Relaxed crystal structures

Mn8Fe24Si32C (R3), no spin, relaxed in r2SCAN:
{"group": "R3", "cell": {"a": 12.556, "c": 15.276}, "sites": [["Mn", "3a", 0, 0, 0.015], ["Mn", "3a", 0, 0, 0.4992], ["Mn", "9b", 0.5004, -0.0015, -0.0033], ["Mn", "9b", 0.4983, -0.0042, 0.4984], ["Fe", "9b", 0.0081, 0.3795, 0.2406], ["Fe", "9b", 0.5098, 0.3795, 0.2423], ["Fe", "9b", 0.0055, 0.8824, 0.2369], ["Fe", "9b", 0.5075, 0.8775, 0.24], ["Fe", "9b", 0.0048, 0.3766, 0.7397], ["Fe", "9b", 0.5089, 0.378, 0.7391], ["Fe", "9b", 0.007, 0.8785, 0.7412], ["Fe", "9b", 0.5117, 0.8842, 0.7401], ["Si", "3a", 0, 0, 0.3535], ["Si", "3a", 0, 0, 0.8533], ["Si", "9b", 0.4989, -0.0049, 0.3496], ["Si", "9b", 0.5012, 0.0031, 0.8495], ["Si", "9b", 0.054, 0.1979, 0.4559], ["Si", "9b", 0.5364, 0.1769, 0.448], ["Si", "9b", 0.0545, 0.6999, 0.4568], ["Si", "9b", 0.5538, 0.6994, 0.4561], ["Si", "9b", 0.0533, 0.1976, 0.9561], ["Si", "9b", 0.5532, 0.1982, 0.9568], ["Si", "9b", 0.054, 0.6988, 0.955], ["Si", "9b", 0.5557, 0.6991, 0.956], ["C", "3a", 0, 0, 0.1578]]}
